Relaxed surfaces of InPd5Au4 (Cmmm)

Miller indices refer to the conventional cell with roughly a = 4.1 Å, b = 19.6 Å, c = 4.1 Å. A slab's termination, or an adsorbate's site, needn't be the most stable one. Unless it was free, the lattice is the bulk crystal's, which may come from another functional.

A (010) slab (8 Au, 2 In and 10 Pd atoms), relaxed in r2SCAN:
20
Lattice="4.1377 0 0 0 4.1063 0 0 0 31.5667" pbc="T T F"
Au 0 0 7.176
Au 2.069 2.053 7.173
Pd 2.069 0 9.093
Pd 0 2.053 9.093
In 0 0 10.947
Pd 2.069 2.053 10.974
Pd 2.069 0 12.823
Pd 0 2.053 12.839
Au 0 0 14.763
Au 2.069 2.053 14.759
Au 2.069 0 16.808
Au 0 2.053 16.804
Pd 0 0 18.728
Pd 2.069 2.053 18.743
Pd 2.069 0 20.593
In 0 2.053 20.62
Pd 0 0 22.474
Pd 2.069 2.053 22.474
Au 2.069 0 24.393
Au 0 2.053 24.391

A (151) slab (20 Au, 5 In and 25 Pd atoms), relaxed in r2SCAN:
50
Lattice="5.8295 0 0 1.4018 12.0776 0 0 0 23.7132" pbc="T T F"
Au 5.773 8.288 7.147
In 5.808 3.455 7.222
Pd 4.351 5.844 7.208
Pd 1.413 5.863 7.228
Au 2.877 8.279 7.154
Au 1.393 10.761 7.204
Au 4.306 10.75 7.197
Pd 1.444 1.082 7.278
Pd 4.348 1.074 7.275
Pd 2.891 3.479 7.273
In 2.903 1.739 9.527
Pd 5.815 1.742 9.537
Pd 1.441 4.11 9.517
Pd 4.355 4.127 9.516
Au 2.882 6.532 9.5
Au 5.797 6.536 9.506
Au 1.406 9.028 9.568
Au 4.322 9.039 9.581
Pd 2.853 11.43 9.569
Pd 5.763 11.443 9.567
Pd 1.449 2.372 11.817
Pd 4.366 2.364 11.813
Au 2.896 4.791 11.841
Au 5.81 4.781 11.822
In 0 0 11.857
Pd 2.915 0 11.857
Au 1.421 7.297 11.891
Au 4.335 7.287 11.872
Pd 2.865 9.714 11.901
Pd 5.782 9.706 11.896
Pd 1.468 0.635 14.146
Pd 4.379 0.647 14.144
Au 2.909 3.039 14.132
Au 5.825 3.049 14.145
Au 1.434 5.541 14.207
Au 4.349 5.545 14.213
Pd 2.877 7.95 14.197
Pd 5.791 7.968 14.196
Pd 1.416 10.335 14.176
In 4.328 10.338 14.186
Pd 4.34 8.599 16.44
Pd 2.883 11.004 16.438
Pd 5.787 10.996 16.435
Au 2.925 1.327 16.516
Au 5.838 1.317 16.509
Pd 2.88 6.233 16.505
Pd 5.818 6.214 16.485
In 1.423 8.623 16.491
Au 1.458 3.79 16.566
Au 4.354 3.799 16.559

A (131) slab (32 Au, 8 In and 40 Pd atoms), relaxed in r2SCAN:
80
Lattice="5.8295 0 0 -2.9814 21.1555 0 0 0 24.9561" pbc="T T F"
In -2.952 21.004 7.358
Pd -0.016 21.024 7.365
Pd 0.008 8.111 7.868
Pd 2.913 8.098 7.863
Pd -1.49 18.734 7.856
Pd 1.419 18.719 7.855
Au 1.468 5.791 8.19
Au 4.382 5.787 8.199
Au -0.029 16.398 8.269
Au 2.885 16.415 8.273
Au 0.029 3.424 8.613
Au 2.925 3.411 8.598
Au -1.468 14.022 8.706
Au 1.436 14.018 8.7
Pd 1.477 1.138 9.273
Pd 4.411 1.16 9.281
Pd -0.003 11.694 9.262
Pd 2.906 11.716 9.272
In 1.46 9.395 9.748
Pd 4.37 9.406 9.789
In -0.03 19.936 9.898
Pd 2.882 19.949 9.909
Pd 0.004 7.025 10.369
Pd 2.929 7.038 10.371
Pd -1.485 17.607 10.447
Pd 1.427 17.617 10.448
Au 1.476 4.68 10.875
Au 4.388 4.663 10.868
Au 2.896 15.27 10.949
Au -0.018 15.279 10.954
Au 0.027 2.252 11.392
Au 2.943 2.261 11.401
Au -1.461 12.831 11.381
Au 1.45 12.838 11.381
Pd 0.014 10.478 11.872
Pd 2.913 10.468 11.874
Pd -1.487 21.074 11.97
Pd 1.429 21.062 11.971
Pd 1.47 8.163 12.43
In 4.385 8.177 12.422
In 2.891 18.738 12.534
Pd -0.024 18.752 12.526
Pd 2.934 5.841 12.986
Pd 0.017 5.853 12.985
Pd -1.467 16.446 13.082
Pd 1.433 16.437 13.084
Au 1.485 3.498 13.555
Au 4.4 3.507 13.564
Au -0.004 14.076 13.575
Au 2.907 14.083 13.575
Au -1.45 11.644 14.007
Au 1.464 11.635 14.002
Au 0.039 1.096 14.088
Au 2.952 1.079 14.081
Pd 0.019 9.297 14.508
Pd 2.931 9.308 14.509
Pd -1.483 19.876 14.586
Pd 1.442 19.89 14.588
Pd 4.394 6.965 15.047
In 1.477 6.978 15.058
In -0.013 17.52 15.208
Pd 2.905 17.509 15.167
Pd 0.017 4.599 15.676
Pd 2.951 4.621 15.683
Pd -1.46 15.199 15.684
Pd 1.45 15.22 15.694
Au 4.399 2.335 16.344
Au 0.011 12.896 16.256
Au 2.914 12.892 16.25
Au 1.503 2.348 16.358
Au -1.439 10.5 16.684
Au 1.475 10.517 16.687
Au -2.936 21.127 16.757
Au -0.021 21.123 16.766
Pd 0.027 8.195 17.102
Pd 2.936 8.181 17.1
Pd -1.467 18.817 17.093
Pd 1.439 18.803 17.088
Pd 1.462 5.89 17.591
In 4.398 5.91 17.598
